Relaxed surfaces of LiCu5As2Se8 (P-4)

Miller indices refer to the conventional cell with roughly a = 5.6 Å, c = 11.1 Å. A slab's termination, or an adsorbate's site, needn't be the most stable one. Unless it was free, the lattice is the bulk crystal's, which may come from another functional.

A (102) slab (4 As, 10 Cu, 2 Li and 16 Se atoms), relaxed in RPBE with the first 16 atoms held:
32
Lattice="5.7128 0 0 0 16.168 0 0 0 20.2954" pbc="T T F"
Cu 2.856 2.001 9.088
Se 1.479 4.057 9.061
Cu 2.856 6.075 9.12
As 2.856 10.136 9.139
Cu 2.856 14.159 9.12
Se 1.448 16.151 9.052
Se 1.472 8.089 9.183
Se 1.4 12.201 9.154
Se 4.234 1.977 11.143
Li 0 4.057 11.141
Se 4.241 6.141 11.133
Cu 0 12.141 11.141
Se 4.265 14.093 11.112
As 0 16.163 11.122
Cu 0 8.13 11.172
Se 4.313 10.154 11.203
Se 4.209 2.15 7.029
As 0.083 4.038 6.987
Se 4.294 5.894 7.132
Se 4.047 10.191 7.073
Se 4.312 14.235 7.187
Li 5.474 8.092 7.34
Cu 5.26 0.146 7.632
Cu 5.238 12.168 7.697
Cu 2.402 9.959 12.63
Cu 2.391 14.138 12.591
Cu 2.442 2.121 12.705
Se 1.472 12.064 13.067
Se 1.305 0.037 13.151
Se 1.518 4.196 13.274
As 2.987 6.126 13.265
Se 1.33 7.953 13.25

A (102) slab (4 As, 10 Cu, 2 Li and 16 Se atoms), relaxed in RPBE with the first 16 atoms held:
32
Lattice="5.7128 0 0 0 16.168 0 0 0 20.2954" pbc="T T F"
As 0.083 4.038 5.737
Se 4.209 2.15 5.779
Se 4.047 10.191 5.823
Se 4.294 5.894 5.882
Se 4.312 14.235 5.937
Li 5.474 8.092 6.09
Cu 5.26 0.146 6.382
Cu 5.238 12.168 6.447
Cu 2.856 2.001 7.838
Se 1.479 4.057 7.811
Se 1.448 16.151 7.802
Cu 2.856 6.075 7.87
Se 1.472 8.089 7.933
As 2.856 10.136 7.889
Se 1.4 12.201 7.904
Cu 2.856 14.159 7.87
Se 4.24 2.035 9.884
Se 4.25 6.125 9.868
As 5.621 16.166 9.878
Cu 0.074 8.016 9.975
Se 4.395 10.099 9.965
Cu 0.115 12.099 10.043
Se 4.209 14.014 9.961
Li 0.154 4.121 10.065
Cu 2.508 9.94 11.405
Cu 2.324 14.14 11.395
Cu 2.453 2.121 11.452
Se 1.252 0.064 11.884
Se 1.559 12.02 11.939
Se 1.405 7.941 12.033
As 3.08 6.132 12.051
Se 1.612 4.195 12.167

A (102) slab with O added as an adsorbate (4 As, 10 Cu, 2 Li, 1 O and 16 Se atoms), relaxed in RPBE with the first 16 atoms held:
33
Lattice="5.7128 0 0 0 16.168 0 0 0 20.2954" pbc="T T F"
As 0.083 4.038 5.737
Se 4.209 2.15 5.779
Se 4.047 10.191 5.823
Se 4.294 5.894 5.882
Se 4.312 14.235 5.937
Li 5.474 8.092 6.09
Cu 5.26 0.146 6.382
Cu 5.238 12.168 6.447
Cu 2.856 2.001 7.838
Se 1.479 4.057 7.811
Se 1.448 16.151 7.802
Cu 2.856 6.075 7.87
Se 1.472 8.089 7.933
As 2.856 10.136 7.889
Se 1.4 12.201 7.904
Cu 2.856 14.159 7.87
Se 4.291 6.107 9.83
Se 4.256 2.027 9.877
Se 4.4 10.075 9.95
As 5.634 16.153 9.878
Cu 0.135 7.994 10.023
Cu 0.117 12.077 10.043
Se 4.22 13.996 9.952
Li 0.185 4.115 10.148
Cu 2.527 9.916 11.394
Cu 2.342 14.113 11.387
Cu 2.49 2.087 11.459
Se 1.271 0.031 11.88
Se 1.568 11.999 11.928
As 3.039 6.101 12.014
Se 1.386 7.986 12.097
Se 1.624 4.096 12.238
O 4.127 6.271 13.236

A (102) slab with O added as an adsorbate (4 As, 10 Cu, 2 Li, 1 O and 16 Se atoms), relaxed in RPBE with the first 16 atoms held:
33
Lattice="5.7128 0 0 0 16.168 0 0 0 20.2954" pbc="T T F"
Se 1.518 4.196 5.771
As 2.987 6.126 5.781
Se 1.33 7.953 5.795
Se 1.305 0.037 5.894
Se 1.472 12.064 5.979
Cu 2.442 2.121 6.341
Cu 2.402 9.959 6.415
Cu 2.391 14.138 6.455
Se 4.313 10.154 7.842
Se 4.234 1.977 7.902
Li 0 4.057 7.905
Se 4.241 6.141 7.912
Cu 0 8.13 7.873
Cu 0 12.141 7.905
Se 4.265 14.093 7.933
As 0 16.163 7.924
Cu 2.813 5.982 9.898
Se 1.468 8.068 9.894
As 2.758 10.176 9.896
Cu 2.967 2.041 9.995
Se 1.43 3.96 10.006
Se 1.317 12.342 9.963
Se 1.552 16.137 9.977
Cu 3.006 14.166 10.104
Cu 5.126 12.292 11.344
Cu 5.418 0.086 11.387
Li 5.545 8.336 11.875
Se 3.928 10.328 11.952
Se 4.223 1.995 12.102
As 0.133 3.802 12.128
Se 4.016 5.519 12.065
Se 4.283 14.323 12.098
O 4.831 6.898 12.69

A (102) slab with O added as an adsorbate (4 As, 10 Cu, 2 Li, 1 O and 16 Se atoms), relaxed in RPBE with the first 16 atoms held:
33
Lattice="5.7128 0 0 0 16.168 0 0 0 20.2954" pbc="T T F"
Se 1.518 4.196 5.771
As 2.987 6.126 5.781
Se 1.33 7.953 5.795
Se 1.305 0.037 5.894
Se 1.472 12.064 5.979
Cu 2.442 2.121 6.341
Cu 2.402 9.959 6.415
Cu 2.391 14.138 6.455
Se 4.313 10.154 7.842
Se 4.234 1.977 7.902
Li 0 4.057 7.905
Se 4.241 6.141 7.912
Cu 0 8.13 7.873
Cu 0 12.141 7.905
Se 4.265 14.093 7.933
As 0 16.163 7.924
Se 1.531 8.013 9.829
Se 1.505 4.044 9.92
As 2.781 10.132 9.9
Se 1.556 0.044 10.012
Cu 2.988 5.987 10.043
Se 1.338 12.338 9.968
Cu 2.992 2.11 10.051
Cu 2.969 14.21 10.089
Cu 5.4 0.18 11.435
Cu 5.172 12.196 11.377
Li 5.563 8.119 11.72
Se 4.024 10.184 11.936
As 0.122 4.042 12.042
Se 4.344 5.962 12.013
Se 4.405 14.302 11.982
Se 4.258 2.103 12.119
O 1.096 4.039 13.367

A (102) slab (4 As, 10 Cu, 2 Li and 16 Se atoms), relaxed in RPBE with the first 16 atoms held:
32
Lattice="5.7128 0 0 0 16.168 0 0 0 20.2954" pbc="T T F"
Se 1.518 4.196 5.771
As 2.987 6.126 5.781
Se 1.33 7.953 5.795
Se 1.305 0.037 5.894
Se 1.472 12.064 5.979
Cu 2.442 2.121 6.341
Cu 2.402 9.959 6.415
Cu 2.391 14.138 6.455
Se 4.313 10.154 7.842
Se 4.234 1.977 7.902
Li 0 4.057 7.905
Se 4.241 6.141 7.912
Cu 0 8.13 7.873
Cu 0 12.141 7.905
Se 4.265 14.093 7.933
As 0 16.163 7.924
Se 1.521 8.023 9.83
As 2.767 10.146 9.896
Se 1.554 0.026 10.026
Cu 2.936 2.093 10.011
Se 1.455 4.026 9.985
Cu 2.925 5.964 9.985
Se 1.33 12.336 9.969
Cu 2.967 14.194 10.085
Cu 5.39 0.16 11.445
Cu 5.171 12.188 11.381
Li 5.43 8.072 11.592
Se 4.01 10.179 11.935
Se 4.313 5.857 11.988
Se 4.39 14.289 11.994
Se 4.268 2.134 12.062
As 0.134 4.024 12.114
